Relaxed structures from a DFT study of interstitial H near the interface of Al2O3 on GaN(0001)

They can include metastable forms and reference structures, such as a clean host or a free molecule. Learned potentials proposed many of the starting structures, and made any amorphous part.

A periodic cell (Al52Ga75H5N75O79, charge -1), relaxed in r2SCAN:
286
Lattice="11.4785 0 0 -0.4415 11.47 0 -0.3313 -0.3754 23.6772" pbc="T T T"
N 7.864 5.502 0.03
N 0.792 10.096 0.026
N 8.743 2.463 0.107
N 2.526 4.012 0.074
N 10.956 4.79 0.116
N 6.964 8.561 0.14
N 6.544 0.18 0.222
N 0.337 1.695 0.183
N 4.751 6.27 0.161
N 1.685 7.068 0.239
N 3.908 9.373 0.181
N 10.044 7.839 0.284
N 9.155 10.896 0.277
Ga 5.163 1.49 0.671
Ga 2.158 2.202 0.702
Ga 7.357 3.744 0.675
Ga 4.313 4.473 0.747
Ga 2.545 10.635 0.738
Ga 10.477 3.015 0.773
Ga 1.225 5.249 0.798
Ga 9.579 6.007 0.799
Ga 6.56 6.757 0.767
Ga 3.483 7.579 0.811
Ga 0.343 8.364 0.825
Ga 5.673 9.836 0.822
Ga 10.966 11.346 0.794
Ga 8.302 0.738 0.854
Ga 8.683 9.091 0.882
N 5.192 1.449 2.653
N 2.111 2.214 2.666
N 10.506 2.98 2.721
N 7.399 3.734 2.668
N 4.308 4.491 2.702
N 1.229 5.27 2.732
N 9.615 6.016 2.742
N 6.539 6.795 2.719
N 3.441 7.569 2.74
N 2.541 10.634 2.694
N 10.953 11.385 2.73
N 8.291 0.699 2.777
N 0.352 8.338 2.753
N 8.72 9.102 2.798
N 5.653 9.864 2.751
Ga 3.435 0.95 3.335
Ga 5.643 3.221 3.334
Ga 4.77 6.275 3.344
Ga 6.51 0.19 3.374
Ga 0.356 1.703 3.367
Ga 8.73 2.491 3.377
Ga 2.549 3.988 3.366
Ga 10.948 4.758 3.395
Ga 7.843 5.505 3.361
Ga 1.674 7.052 3.385
Ga 10.052 7.808 3.378
Ga 6.954 8.577 3.409
Ga 3.872 9.366 3.362
Ga 0.796 10.121 3.394
Ga 9.184 10.891 3.406
N 6.52 0.182 5.319
N 3.43 0.961 5.28
N 0.352 1.694 5.32
N 8.746 2.473 5.329
N 5.649 3.227 5.288
N 2.539 4 5.319
N 10.953 4.757 5.344
N 7.852 5.517 5.306
N 4.775 6.282 5.281
N 1.665 7.053 5.318
N 10.04 7.807 5.311
N 6.958 8.595 5.346
N 3.866 9.366 5.298
N 0.786 10.113 5.324
N 9.192 10.885 5.348
Ga 4.32 4.505 5.927
Ga 3.446 7.564 5.922
Ga -0.074 -0.089 6.018
Ga 8.292 0.681 5.973
Ga 5.189 1.452 5.952
Ga 2.108 2.215 5.979
Ga 10.518 2.969 5.989
Ga 7.41 3.74 5.955
Ga 1.233 5.289 6.016
Ga 9.613 6.028 5.967
Ga 6.533 6.798 5.951
Ga 0.326 8.324 5.959
Ga 8.739 9.095 5.979
Ga 5.618 9.871 5.983
Ga 2.549 10.648 5.954
N 3.495 7.529 7.827
N 8.297 0.669 7.922
N 5.19 1.462 7.895
N 2.096 2.232 7.937
N 10.53 2.959 7.947
N 7.419 3.739 7.902
N 4.325 4.502 7.869
N 9.601 6.009 7.914
N 6.56 6.811 7.893
N 0.251 8.298 7.865
N 8.737 9.1 7.924
N 5.596 9.879 7.924
N 2.551 10.709 7.865
N -0.047 -0.113 7.967
N 1.232 5.317 7.981
Ga 8.745 2.455 8.54
Ga 5.642 3.235 8.508
Ga 2.566 4.014 8.544
Ga 4.785 6.294 8.475
Ga 6.952 8.629 8.517
Ga 6.505 0.192 8.559
Ga 3.428 0.959 8.571
Ga 0.359 1.657 8.629
Ga 10.929 4.768 8.577
Ga 7.848 5.525 8.558
Ga 1.708 7.202 8.614
Ga 10.038 7.788 8.568
Ga 3.761 9.338 8.573
Ga 0.872 10.002 8.643
Ga 9.214 10.88 8.58
H 2.104 8.807 9.222
N 5.631 3.265 10.437
N 4.779 6.335 10.407
N 6.494 0.268 10.512
N 3.4 0.93 10.537
N 8.739 2.467 10.479
N 2.604 3.973 10.512
N 7.814 5.541 10.523
N 10.076 7.761 10.535
N 7.001 8.672 10.454
N 3.905 9.403 10.537
N 9.21 10.901 10.533
N 0.342 1.653 10.633
N 10.873 4.75 10.559
N 1.693 6.995 10.642
N 0.767 10.061 10.642
Ga 1.223 5.203 11.02
Ga 10.473 2.941 11.134
Ga 7.392 3.729 11.051
Ga 4.374 4.573 11.063
Ga 6.509 6.881 11.065
Ga 3.483 7.608 11.094
Ga 8.785 9.117 11.085
Ga 5.661 9.939 11.078
Ga 8.281 0.686 11.174
Ga 5.142 1.53 11.169
Ga 2.124 2.213 11.2
Ga 2.538 10.612 11.213
Ga -0.085 -0.172 11.32
Ga 9.539 6.031 11.264
Ga 0.351 8.248 11.259
H 8.329 0.659 12.711
O 6.591 7.384 12.839
O 7.315 3.383 12.881
O 4.765 4.789 12.917
O 1.091 5.007 12.857
O 3.898 7.52 12.9
O 9.077 8.979 12.926
O 5.387 10.009 12.908
O 4.788 1.951 12.951
O 1.831 2.439 13.052
O 10.389 2.998 13.086
O 9.037 6.14 13.135
O -0.268 10.743 13.133
O 2.569 10.856 13.114
O 0.212 7.868 13.188
Al 5.601 3.325 13.739
Al 8.149 7.682 13.657
Al 0.505 3.571 13.79
Al 5.309 8.382 13.805
Al 8.726 2.902 13.882
Al 4.023 6.077 13.919
Al 0.827 6.378 13.929
Al 4.188 10.884 13.932
Al 10.572 9.22 14.068
Al 1.135 11.165 14.314
Al 2.843 2.416 14.528
O 8.643 1.337 14.766
O -0.304 5.253 14.839
O 2.417 6.212 14.761
Al 9.335 5.739 14.908
O 6.968 8.616 14.863
O 5.515 0.479 15.019
O 4.112 3.615 15.001
O 4.256 9.417 14.977
O 5.08 6.85 15.075
O 9.636 7.627 15.113
O 0.41 0.806 15.183
O 6.636 2.985 15.233
O 8.971 4.018 15.186
O 0.721 9.655 15.249
O 9.439 10.248 15.236
O 3.019 0.778 15.256
Al 10.14 0.506 15.37
O 1.351 3.164 15.368
Al 7.008 1.182 15.592
O 7.528 5.941 15.666
Al 7.954 9.642 15.95
Al 6.498 7.317 16.129
Al 7.458 4.223 16.292
Al 4.479 0.852 16.502
Al 2.413 6.498 16.509
Al 0.621 1.979 16.636
Al -0.167 5.065 16.632
O 7.235 11.093 16.561
Al 4.343 3.975 16.727
Al 4.067 9.162 16.663
O 10.319 1.433 16.853
O 0.748 6.481 16.934
O 2.58 8.223 16.856
Al 0.979 9.125 16.898
O 9.726 5.832 16.978
Al 9.618 7.617 17.017
O 7.968 8.278 17.097
O 6.136 1.448 17.212
O 3.811 2.386 17.294
O 5.92 4.531 17.377
O 3.233 5.229 17.419
O 5.325 8.062 17.353
O 10.773 8.901 17.442
O -0.03 3.553 17.512
O 3.968 10.759 17.461
O 8.498 3.823 17.779
Al 9.557 2.464 18.029
Al 7.137 0.375 18.078
O 1.495 1.405 18.128
O 1.558 9.871 18.483
Al 9.059 5.367 18.699
O 8.484 1.194 18.762
Al 3.304 2.335 18.982
O 9.696 7.237 19.019
Al 5.068 7.684 19.065
Al 10.26 9.299 19.124
Al 1.523 -0.009 19.213
Al 5.892 4.646 19.203
O 2.13 3.689 19.346
O 8.673 10.129 19.347
O 5.899 10.802 19.253
O -0.637 11.02 19.316
Al 0.306 3.47 19.385
Al 2.925 5.33 19.371
O 4.646 6.019 19.426
O 3.744 8.82 19.426
Al 4.083 10.662 19.357
O 10.555 2.201 19.51
O 10.704 4.965 19.457
O 1.676 6.652 19.471
O 3.392 0.615 19.6
Al 9.854 0.503 19.676
O 4.809 3.279 19.677
O 7.534 5.217 19.707
Al 1.942 8.455 19.653
Al -0.193 6.673 19.817
O 6.497 8.099 19.935
Al 7.106 9.693 19.861
O 0.117 8.511 20.082
O 1.576 -0.268 21.138
O 6.732 2.092 21.34
O 0.535 3.625 21.309
O 3.043 5.141 21.3
O 3.975 10.631 21.322
O 9.317 0.633 21.409
O 3.4 2.294 21.544
O 5.806 4.779 21.528
O 2.04 8.663 21.471
Al 5.241 2.947 21.56
O 8.962 3.861 21.576
O 10.787 6.325 21.558
O 7.235 9.766 21.63
Al 3.163 0.466 21.678
Al 7.603 5.137 21.653
O 8.021 6.927 21.72
O 4.827 7.649 21.737
O 10.018 9.268 21.729
Al 0.473 9.6 21.762
Al 8.347 2.138 21.898
Al 2.232 3.65 21.868
Al 10.607 4.524 21.913
Al 6.63 8.075 21.885
Al 4.477 5.902 21.979
Al 3.665 9.013 22.009
Al 9.628 7.531 22.138
Al 8.758 10.483 22.14
H -0.016 1.302 22.839
H 6.251 -0.222 22.879
H 1.35 6.718 22.896
N 3.093 0.52 23.645
N 5.262 2.871 23.64

A periodic cell (Al52Ga75H5N75O79, net moment 1 μB), relaxed in r2SCAN:
286
Lattice="11.4785 0 0 -0.4415 11.47 0 -0.3313 -0.3754 23.6772" pbc="T T T"
N 7.862 5.499 0.027
N 0.795 10.089 0.03
N 8.739 2.461 0.095
N 2.528 4.009 0.064
N 10.953 4.788 0.109
N 6.963 8.553 0.139
N 6.541 0.174 0.211
N 0.336 1.689 0.176
N 4.752 6.264 0.156
N 1.684 7.064 0.242
N 3.907 9.367 0.184
N 10.048 7.834 0.287
N 9.156 10.891 0.279
Ga 5.164 1.487 0.656
Ga 2.159 2.199 0.68
Ga 7.355 3.741 0.664
Ga 4.313 4.469 0.74
Ga 2.546 10.629 0.735
Ga 8.297 0.738 0.834
Ga 10.473 3.013 0.751
Ga 1.224 5.242 0.785
Ga 9.576 6.003 0.791
Ga 6.556 6.75 0.764
Ga 3.485 7.571 0.802
Ga 0.345 8.359 0.827
Ga 5.675 9.832 0.812
Ga 10.968 11.339 0.788
Ga 8.682 9.083 0.871
N 5.192 1.448 2.644
N 2.115 2.21 2.648
N 10.499 2.98 2.701
N 7.396 3.733 2.662
N 4.31 4.492 2.701
N 1.228 5.262 2.727
N 9.612 6.014 2.738
N 6.533 6.788 2.723
N 3.443 7.56 2.737
N 5.657 9.86 2.747
N 2.543 10.625 2.706
N 10.955 11.378 2.737
N 8.283 0.7 2.76
N 0.357 8.334 2.768
N 8.72 9.09 2.791
Ga 3.439 0.952 3.311
Ga 0.357 1.716 3.326
Ga 5.643 3.219 3.323
Ga 2.552 3.98 3.348
Ga 4.767 6.271 3.349
Ga 3.882 9.351 3.343
Ga 6.507 0.19 3.356
Ga 8.727 2.49 3.358
Ga 10.943 4.753 3.375
Ga 7.841 5.499 3.353
Ga 1.684 7.037 3.369
Ga 10.05 7.8 3.365
Ga 6.957 8.568 3.396
Ga 0.798 10.116 3.393
Ga 9.166 10.885 3.366
N 6.515 0.182 5.308
N 3.436 0.959 5.271
N 0.353 1.723 5.283
N 8.743 2.471 5.317
N 5.649 3.227 5.286
N 2.546 3.984 5.31
N 10.945 4.755 5.332
N 7.851 5.515 5.306
N 4.764 6.288 5.305
N 1.68 7.027 5.317
N 10.048 7.8 5.316
N 6.971 8.584 5.341
N 3.888 9.342 5.295
N 9.16 10.878 5.313
N 0.786 10.111 5.379
Ga 11.341 -0.03 5.894
Ga 5.194 1.456 5.943
Ga 7.41 3.738 5.947
Ga 4.319 4.499 5.922
Ga 6.533 6.792 5.947
Ga 3.44 7.561 5.945
Ga 0.334 8.264 5.91
Ga 2.611 10.649 5.886
Ga 8.28 0.687 5.954
Ga 2.109 2.206 5.963
Ga 10.506 2.975 5.973
Ga 1.23 5.252 5.984
Ga 9.608 6.018 5.964
Ga 8.746 9.089 5.965
Ga 5.647 9.867 5.953
N 11.358 -0.043 7.875
N 8.293 0.667 7.91
N 5.177 1.451 7.894
N 2.1 2.196 7.93
N 10.521 2.956 7.938
N 7.419 3.738 7.899
N 4.316 4.51 7.87
N 9.613 6.025 7.919
N 6.545 6.811 7.894
N 3.426 7.574 7.9
N 0.345 8.293 7.9
N 8.775 9.089 7.92
N 5.636 9.877 7.905
N 2.583 10.646 7.862
N 1.221 5.263 7.96
Ga 0.781 10.13 8.027
Ga 8.74 2.45 8.539
Ga 5.641 3.235 8.503
Ga 2.575 3.977 8.545
Ga 4.774 6.297 8.49
Ga 6.984 8.611 8.514
Ga 3.873 9.354 8.541
Ga 6.513 0.201 8.553
Ga 3.429 0.942 8.591
Ga 0.355 1.686 8.632
Ga 10.909 4.749 8.584
Ga 7.847 5.524 8.559
Ga 1.685 7.051 8.586
Ga 10.065 7.786 8.598
Ga 9.185 10.876 8.576
H 0.947 9.724 9.907
N 5.638 3.248 10.43
N 4.786 6.317 10.415
N 7.006 8.657 10.448
N 6.497 0.241 10.503
N 8.745 2.441 10.48
N 2.609 3.958 10.512
N 7.817 5.522 10.524
N 3.86 9.371 10.486
N 9.239 10.875 10.524
N 3.405 0.907 10.551
N 0.354 1.614 10.634
N 10.881 4.73 10.563
N 1.696 7.016 10.579
N 10.083 7.736 10.558
N 0.836 9.95 10.896
Ga 1.232 5.191 11.017
Ga 10.477 2.917 11.147
Ga 7.397 3.708 11.053
Ga 4.385 4.551 11.072
Ga 6.519 6.862 11.075
Ga 3.494 7.577 11.098
Ga 8.788 9.1 11.103
Ga 5.653 9.913 11.058
Ga 8.287 0.661 11.176
Ga 5.162 1.519 11.172
Ga 2.131 2.201 11.222
Ga 9.531 5.995 11.287
Ga 2.618 10.619 11.3
Ga 0.32 8.126 11.385
Ga -0.532 11.286 11.361
H 8.329 0.592 12.71
O 6.603 7.386 12.838
O 4.811 1.929 12.944
O 7.321 3.362 12.879
O 4.783 4.773 12.917
O 1.1 5.019 12.853
O 3.893 7.503 12.899
O 9.099 8.968 12.936
O 5.354 9.985 12.877
O 1.835 2.441 13.063
O 10.391 2.988 13.089
O 9.039 6.13 13.15
O -0.257 10.74 13.154
O 2.59 10.855 13.16
O 0.224 7.829 13.257
Al 5.607 3.305 13.747
Al 8.159 7.677 13.675
Al 0.499 3.577 13.801
Al 5.315 8.367 13.813
Al 8.725 2.898 13.894
Al 4.04 6.056 13.924
Al 0.847 6.344 13.989
Al 4.213 10.877 13.955
Al 10.573 9.218 14.121
Al 1.141 11.169 14.357
Al 2.829 2.417 14.558
O 8.641 1.326 14.759
O -0.299 5.211 14.843
O 2.448 6.179 14.775
Al 9.336 5.731 14.929
O 6.975 8.619 14.863
O 5.519 0.481 15.031
O 4.117 3.604 15.004
O 4.283 9.41 14.986
O 5.097 6.847 15.065
O 9.639 7.627 15.121
O 0.407 0.803 15.206
O 6.643 2.98 15.235
O 8.968 4.011 15.195
O 3.012 0.778 15.276
O 0.714 9.647 15.261
O 9.437 10.251 15.251
Al 10.136 0.511 15.387
O 1.348 3.163 15.375
Al 7.013 1.18 15.606
O 7.534 5.94 15.671
Al 7.951 9.643 15.964
Al 6.505 7.316 16.138
Al 7.455 4.221 16.3
Al 4.481 0.853 16.518
Al 2.433 6.498 16.517
Al -0.154 5.067 16.644
O 7.236 11.096 16.57
Al 0.617 1.985 16.656
Al 4.343 3.969 16.736
Al 4.078 9.162 16.674
O 10.308 1.456 16.857
O 0.748 6.512 16.871
O 2.594 8.223 16.851
Al 0.979 9.097 16.906
O 9.735 5.827 16.974
Al 9.615 7.612 17.034
O 7.964 8.273 17.101
O 6.137 1.452 17.221
O 3.806 2.383 17.3
O 5.918 4.531 17.378
O 3.227 5.219 17.426
O 5.328 8.051 17.356
O 10.769 8.899 17.447
O -0.003 3.564 17.524
O 3.975 10.758 17.466
O 8.495 3.826 17.784
Al 9.538 2.462 18.046
Al 7.131 0.374 18.091
O 1.493 1.403 18.138
O 1.557 9.86 18.483
Al 9.058 5.365 18.706
O 8.478 1.19 18.774
Al 3.304 2.331 18.993
O 9.694 7.228 19.014
Al 5.071 7.679 19.071
Al 10.265 9.304 19.127
Al 1.526 -0.017 19.214
Al 5.891 4.644 19.208
O 8.675 10.126 19.348
O 5.899 10.794 19.259
O -0.635 11.021 19.314
Al 0.307 3.466 19.392
O 2.133 3.684 19.361
Al 2.923 5.327 19.377
O 4.644 6.015 19.428
O 1.667 6.647 19.45
O 3.744 8.813 19.424
Al 4.085 10.654 19.365
O 10.551 2.201 19.512
O 10.703 4.963 19.461
O 3.393 0.606 19.601
Al 9.856 0.5 19.68
O 4.809 3.276 19.676
O 7.532 5.219 19.707
Al 1.942 8.449 19.655
Al -0.197 6.671 19.823
O 6.502 8.094 19.936
Al 7.11 9.688 19.864
O 0.114 8.506 20.084
O 1.578 -0.279 21.137
O 6.729 2.083 21.331
O 0.531 3.619 21.309
O 3.038 5.146 21.299
O 3.975 10.623 21.322
O 9.32 0.629 21.411
O 3.398 2.288 21.538
O 5.805 4.775 21.522
O 2.04 8.65 21.472
Al 5.241 2.941 21.554
O 8.958 3.859 21.57
Al 7.602 5.135 21.649
O 10.789 6.323 21.561
O 7.239 9.76 21.633
Al 3.163 0.459 21.673
O 8.024 6.924 21.722
O 4.829 7.646 21.736
O 10.021 9.266 21.732
Al 0.474 9.592 21.763
Al 8.344 2.135 21.886
Al 2.232 3.647 21.855
Al 10.604 4.521 21.905
Al 6.632 8.069 21.883
Al 4.477 5.899 21.973
Al 3.665 9.005 22.009
Al 9.63 7.529 22.139
Al 8.761 10.48 22.14
H -0.021 1.288 22.832
H 6.245 -0.231 22.867
H 1.345 6.718 22.899
N 3.094 0.512 23.641
N 5.26 2.868 23.633

A periodic cell (Al52Ga75H5N75O79, charge +1), relaxed in r2SCAN:
286
Lattice="11.4785 0 0 -0.4415 11.47 0 -0.3313 -0.3754 23.6772" pbc="T T T"
N 7.86 5.503 0.039
N 0.795 10.092 0.037
N 8.74 2.464 0.109
N 2.525 4.014 0.074
N 10.952 4.792 0.132
N 6.539 0.178 0.225
N 0.335 1.695 0.188
N 4.747 6.269 0.17
N 6.963 8.558 0.151
N 3.904 9.368 0.189
N 1.682 7.068 0.252
N 10.045 7.837 0.294
N 9.156 10.894 0.285
Ga 5.161 1.49 0.665
Ga 2.158 2.203 0.692
Ga 7.354 3.744 0.672
Ga 4.311 4.473 0.748
Ga 2.546 10.633 0.74
Ga 8.299 0.739 0.845
Ga 10.473 3.015 0.768
Ga 1.225 5.249 0.801
Ga 9.573 6.01 0.806
Ga 6.554 6.755 0.772
Ga 3.48 7.577 0.817
Ga 0.342 8.363 0.833
Ga 5.67 9.834 0.82
Ga 10.967 11.344 0.793
Ga 8.683 9.088 0.883
N 5.189 1.455 2.656
N 2.112 2.218 2.664
N 10.5 2.987 2.719
N 7.396 3.742 2.674
N 4.306 4.502 2.713
N 1.226 5.276 2.745
N 6.529 6.797 2.734
N 2.542 10.634 2.707
N 10.954 11.387 2.738
N 8.287 0.704 2.772
N 9.611 6.027 2.757
N 3.435 7.571 2.755
N 0.353 8.341 2.771
N 8.723 9.099 2.807
N 5.651 9.865 2.758
Ga 3.434 0.954 3.324
Ga 0.354 1.714 3.343
Ga 5.641 3.228 3.324
Ga 6.507 0.196 3.357
Ga 8.726 2.496 3.364
Ga 2.548 3.99 3.355
Ga 10.941 4.762 3.384
Ga 7.839 5.51 3.36
Ga 4.761 6.284 3.355
Ga 1.672 7.055 3.391
Ga 10.058 7.814 3.388
Ga 6.956 8.578 3.402
Ga 3.873 9.365 3.359
Ga 0.796 10.124 3.393
Ga 9.175 10.895 3.384
N 6.518 0.193 5.31
N 3.428 0.963 5.284
N 0.347 1.718 5.302
N 8.74 2.482 5.325
N 5.644 3.242 5.288
N 2.538 4.003 5.32
N 10.941 4.766 5.344
N 7.848 5.531 5.317
N 4.756 6.306 5.315
N 1.661 7.057 5.347
N 10.063 7.821 5.346
N 6.968 8.599 5.349
N 3.874 9.363 5.313
N 0.785 10.124 5.345
N 9.176 10.891 5.335
Ga 11.378 -0.055 5.948
Ga 5.191 1.465 5.931
Ga 7.406 3.75 5.944
Ga 4.315 4.514 5.92
Ga 6.527 6.808 5.948
Ga 3.429 7.581 5.949
Ga 2.565 10.653 5.928
Ga 8.286 0.693 5.952
Ga 2.103 2.218 5.957
Ga 10.506 2.98 5.97
Ga 1.222 5.276 5.986
Ga 9.608 6.037 5.965
Ga 0.343 8.337 5.976
Ga 8.744 9.104 5.969
Ga 5.638 9.883 5.951
N -0.099 -0.049 7.901
N 8.293 0.679 7.911
N 5.188 1.471 7.88
N 2.094 2.219 7.925
N 10.515 2.974 7.938
N 7.416 3.752 7.898
N 4.312 4.529 7.869
N 9.605 6.04 7.928
N 6.532 6.828 7.9
N 3.41 7.59 7.912
N 8.766 9.1 7.931
N 5.635 9.894 7.904
N 2.57 10.666 7.872
N 1.21 5.284 7.974
N 0.347 8.355 7.956
Ga 6.512 0.217 8.548
Ga 8.735 2.462 8.531
Ga 5.636 3.25 8.493
Ga 2.572 3.996 8.528
Ga 7.831 5.538 8.546
Ga 4.758 6.317 8.489
Ga 6.975 8.629 8.515
Ga 3.865 9.382 8.524
Ga 0.807 10.175 8.459
Ga 3.44 0.964 8.552
Ga 0.344 1.695 8.611
Ga 10.898 4.762 8.58
Ga 1.661 7.08 8.576
Ga 10.067 7.806 8.577
Ga 9.193 10.891 8.565
N 5.627 3.267 10.422
N 4.753 6.341 10.417
N 0.896 10.264 10.419
N 6.489 0.259 10.502
N 3.436 0.98 10.508
N 8.739 2.451 10.473
N 2.61 3.977 10.496
N 7.766 5.522 10.514
N 6.983 8.673 10.453
N 3.848 9.389 10.472
N 9.226 10.875 10.52
N 0.345 1.637 10.616
N 10.866 4.745 10.571
N 1.665 7.034 10.607
N 10.013 7.717 10.56
H 0.928 9.257 10.554
Ga 7.379 3.701 11.045
Ga 1.234 5.156 11.029
Ga 10.47 2.915 11.146
Ga 4.384 4.568 11.069
Ga 6.487 6.881 11.077
Ga 3.483 7.614 11.115
Ga 8.749 9.122 11.12
Ga 5.634 9.935 11.068
Ga 8.282 0.67 11.173
Ga 5.164 1.546 11.17
Ga 2.127 2.213 11.184
Ga 2.629 10.701 11.191
Ga 9.451 5.939 11.29
Ga -0.527 11.284 11.3
Ga 0.147 7.751 11.49
H 8.337 0.592 12.705
O 6.589 7.393 12.84
O 7.312 3.342 12.866
O 4.8 4.777 12.909
O 1.099 5.004 12.864
O 3.889 7.517 12.904
O 9.101 8.929 12.933
O 5.325 10.014 12.881
O 4.765 1.939 12.95
O 1.839 2.424 13.018
O -0.214 10.623 13.046
O 10.389 2.973 13.08
O 9.031 6.107 13.149
O 2.56 10.83 13.063
O 0.219 7.741 13.31
Al 8.142 7.657 13.688
Al 5.609 3.3 13.753
Al 0.511 3.533 13.8
Al 5.302 8.406 13.822
Al 8.718 2.888 13.89
Al 4.075 6.066 13.914
Al 4.152 10.917 13.959
Al 0.875 6.274 14.079
Al 10.557 9.19 14.13
Al 1.136 11.113 14.29
Al 2.886 2.366 14.479
O 8.652 1.315 14.748
O 2.499 6.133 14.776
O -0.296 5.135 14.854
Al 9.339 5.713 14.941
O 6.971 8.63 14.859
O 5.549 0.477 15.018
O 4.137 3.576 14.989
O 4.252 9.435 14.981
O 0.415 0.762 15.138
O 5.101 6.87 15.067
O 9.631 7.613 15.113
O 3.073 0.701 15.181
O 6.657 2.969 15.225
O 8.954 4.003 15.186
O 0.701 9.604 15.226
O 9.439 10.247 15.225
O 1.404 3.096 15.337
Al 10.146 0.507 15.374
Al 7.033 1.173 15.604
O 7.533 5.942 15.668
Al 7.956 9.645 15.958
Al 6.507 7.323 16.142
Al 7.451 4.214 16.297
Al 4.514 0.839 16.511
Al 2.472 6.496 16.509
Al 0.654 1.973 16.625
O 7.259 11.099 16.573
Al 4.336 3.948 16.722
Al -0.141 5.076 16.659
O 0.756 6.555 16.737
Al 4.084 9.171 16.674
O 10.345 1.475 16.821
O 2.612 8.217 16.842
Al 0.976 9.054 16.882
O 9.745 5.822 16.961
Al 9.605 7.605 17.041
O 7.961 8.274 17.093
O 6.156 1.448 17.218
O 3.811 2.355 17.279
O 5.913 4.517 17.365
O 3.216 5.195 17.421
O 5.332 8.059 17.358
O 10.761 8.893 17.434
O 0.061 3.569 17.507
O 3.988 10.76 17.473
O 8.509 3.82 17.773
Al 9.555 2.452 18.028
Al 7.145 0.371 18.094
O 1.52 1.369 18.096
O 1.548 9.836 18.461
Al 9.056 5.355 18.705
O 8.504 1.184 18.758
Al 3.31 2.316 18.977
O 9.686 7.215 19
Al 5.071 7.68 19.075
Al 10.274 9.315 19.116
Al 1.539 -0.033 19.194
Al 5.887 4.638 19.198
O 5.91 10.797 19.265
O -0.627 11.025 19.302
Al 0.317 3.474 19.388
O 2.141 3.665 19.366
O 10.715 4.966 19.427
Al 2.924 5.316 19.378
O 4.642 6.012 19.413
O 1.655 6.639 19.411
O 3.743 8.814 19.427
O 8.683 10.124 19.355
Al 4.097 10.653 19.377
O 10.571 2.202 19.491
O 3.395 0.599 19.603
Al 1.938 8.443 19.648
Al 9.87 0.505 19.687
O 4.81 3.268 19.668
O 7.53 5.206 19.703
Al -0.209 6.669 19.827
O 6.5 8.094 19.941
Al 7.118 9.686 19.871
O 0.107 8.499 20.079
O 1.582 -0.289 21.132
O 6.732 2.087 21.34
O 0.529 3.632 21.311
O 3.035 5.15 21.298
O 3.975 10.62 21.33
O 9.327 0.634 21.414
O 3.403 2.289 21.55
O 5.8 4.774 21.529
O 2.035 8.636 21.469
Al 5.239 2.94 21.558
O 8.962 3.86 21.578
O 10.775 6.315 21.559
O 7.244 9.759 21.64
Al 3.161 0.458 21.677
Al 7.598 5.134 21.652
O 8.019 6.921 21.727
O 4.828 7.643 21.741
O 10.026 9.264 21.742
Al 0.475 9.59 21.768
Al 8.346 2.136 21.899
Al 2.232 3.648 21.86
Al 10.604 4.518 21.932
Al 6.63 8.07 21.891
Al 4.473 5.899 21.986
Al 3.659 9.001 22.012
Al 9.625 7.529 22.147
Al 8.765 10.481 22.145
H -0.022 1.299 22.844
H 6.244 -0.228 22.881
H 1.349 6.72 22.909
N 3.091 0.517 23.649
N 5.26 2.872 23.647
